Relaxed point defects in MgHgSi2P4 (I-4)

Each is one defect in a periodic cell, named by the atoms that it adds and removes. Nearby atoms may have rearranged, and its site needn't be the most stable one. Unless it was free, the lattice is the bulk crystal's, which may come from another functional.

One interstitial K atom (Hg6KMg6P24Si12, charge +1), relaxed in r2SCAN:
49
Lattice="2.8372 -8.5116 -5.2141 2.8372 8.5116 -5.2141 8.5116 -2.8372 5.2141" pbc="T T T"
Mg 5.653 -0.046 -10.374
Hg 5.732 -2.881 -7.8
Hg 5.614 2.854 -7.789
Si 8.362 0.005 -7.628
P 4.215 -1.194 -6.53
P 9.885 -1.209 -6.489
P 7.106 -4.56 -6.4
P 6.924 1.12 -6.353
P 4.218 4.498 -6.44
Mg 8.481 -2.845 -5.168
Mg 2.844 2.804 -5.186
Si 5.687 5.638 -5.156
Si 5.565 -5.638 -5.109
Si 5.52 -0.044 -5.1
P 10.255 1.532 -4.084
P 4.3 -4.152 -4.019
P 10.22 -4.244 -3.989
P 6.772 -1.457 -3.859
P 12.51 -1.431 -3.939
P 6.828 4.153 -3.911
P 4.54 7.125 -3.901
P 4.411 1.403 -3.822
P 6.196 -6.457 -3.095
Hg 8.708 0.169 -2.78
Si 5.565 -2.944 -2.658
Hg 8.592 -5.59 -2.649
Si 11.362 -2.837 -2.63
Hg 8.489 5.604 -2.632
Hg 2.811 -0.043 -2.467
Si 5.651 2.781 -2.54
P 9.926 -7.416 -1.388
P 7.087 -3.951 -1.259
P 4.293 -1.741 -1.267
P 9.957 -1.676 -1.301
P 9.958 3.984 -1.286
P 1.382 1.621 -1.193
P 7.076 1.589 -1.246
Mg 6.849 -1.012 -1.12
Mg 5.622 -5.674 -0.17
Mg 11.245 -5.663 -0.183
Si 8.525 -8.551 -0.047
Si 8.545 2.781 -0.014
Si 8.645 -2.922 0.051
K 5.142 0.207 0.908
P 9.776 -4.349 1.317
P 7.5 -1.542 1.316
P 9.714 1.381 1.304
Si 8.542 -5.684 2.627
Si 8.583 -0.045 2.618

One interstitial K atom (Hg6KMg6P24Si12, charge -1), loosely relaxed in r2SCAN:
49
Lattice="2.8372 -8.5116 -5.2141 2.8372 8.5116 -5.2141 8.5116 -2.8372 5.2141" pbc="T T T"
Si 8.472 -0.14 -7.885
Hg 5.588 -2.971 -7.776
Hg 5.694 2.776 -7.842
P 7.142 -4.582 -6.48
P 9.938 -1.204 -6.527
P 7.208 1.137 -6.54
P 4.258 4.423 -6.531
P 4.295 -1.207 -6.423
Si 5.61 -5.806 -5.386
Mg 8.514 -2.825 -5.249
Si 5.775 -0.011 -5.244
Mg 2.835 2.846 -5.188
Si 5.683 5.582 -5.245
Mg 2.997 -2.911 -4.966
P 10.324 -4.082 -4.079
P 12.638 -1.493 -3.976
P 4.588 1.445 -4.001
P 10.262 1.406 -3.964
P 6.918 4.175 -3.99
P 4.65 -4.416 -3.921
P 6.886 -1.448 -3.913
P 4.434 6.856 -3.87
K 8.177 -6.152 -3.487
Hg 2.902 0.053 -2.701
Si 5.737 -2.934 -2.643
Si 11.458 -2.816 -2.596
Hg 8.585 0.025 -2.611
Si 5.725 2.837 -2.642
Hg 9.771 -4.846 -1.537
P 4.208 -1.821 -1.481
P 1.336 1.67 -1.519
P 7.111 -4.019 -1.319
P 10.002 -1.65 -1.279
P 7.091 1.687 -1.285
P 10.022 4.007 -1.33
P 10.069 -7.453 -1.181
Mg 5.631 -0.174 -0.317
Si 8.544 2.92 -0.051
Si 8.579 -8.588 -0.014
Mg 5.775 -5.712 -0.048
Si 8.512 -2.824 -0.018
Mg 0.213 -0.046 -0.045
P 3.372 0.692 0.557
P 7.245 -1.379 1.179
P 9.618 1.406 1.229
P 9.693 -4.265 1.321
Si 8.41 0.009 2.492
Si 8.581 -5.685 2.604
Hg 5.69 -2.864 2.587

One interstitial K atom (Hg6KMg6P24Si12, atomic moments summing to 0.4 μB), relaxed in r2SCAN:
49
Lattice="2.8372 -8.5116 -5.2141 2.8372 8.5116 -5.2141 8.5116 -2.8372 5.2141" pbc="T T T"
Si 8.422 -0.12 -7.893
Hg 5.552 -2.949 -7.732
P 7.156 1.173 -6.556
P 4.202 4.48 -6.552
P 7.123 -4.536 -6.467
P 9.915 -1.148 -6.528
P 4.239 -1.147 -6.44
Si 5.581 -5.798 -5.428
Si 5.626 5.635 -5.257
Mg 8.498 -2.776 -5.225
Si 5.725 0.037 -5.245
Mg 3.035 -2.857 -4.919
P 10.268 -4.08 -3.965
P 12.593 -1.419 -3.986
P 4.554 1.493 -3.991
P 10.187 1.463 -3.959
P 6.867 4.24 -3.999
P 4.654 -4.423 -3.92
P 6.842 -1.4 -3.917
P 4.378 6.877 -3.85
K 8.111 -6.213 -3.519
Hg 2.851 0.073 -2.752
Si 5.716 -2.906 -2.666
Hg 2.821 -5.674 -2.621
Si 11.43 -2.73 -2.598
Hg 8.519 0.074 -2.6
Si 5.695 2.891 -2.64
Hg 9.652 -4.892 -1.522
P 4.164 -1.8 -1.512
P 1.28 1.688 -1.543
P 7.103 -3.965 -1.299
P 9.968 -1.58 -1.275
P 7.058 1.749 -1.27
P 9.989 4.091 -1.315
P 10.093 -7.393 -1.129
Mg 5.592 -0.141 -0.38
Mg 5.707 -5.66 -0.059
Si 8.519 -8.504 -0.003
Si 8.453 -2.711 -0.011
Mg 0.182 0.005 -0.011
Mg 11.324 0.067 0.034
Si 8.525 2.97 -0.039
P 3.287 0.668 0.506
P 9.628 -4.219 1.249
P 7.183 -1.295 1.183
P 9.599 1.465 1.228
Si 8.386 0.081 2.476
Si 8.508 -5.636 2.592
Hg 5.646 -2.819 2.579
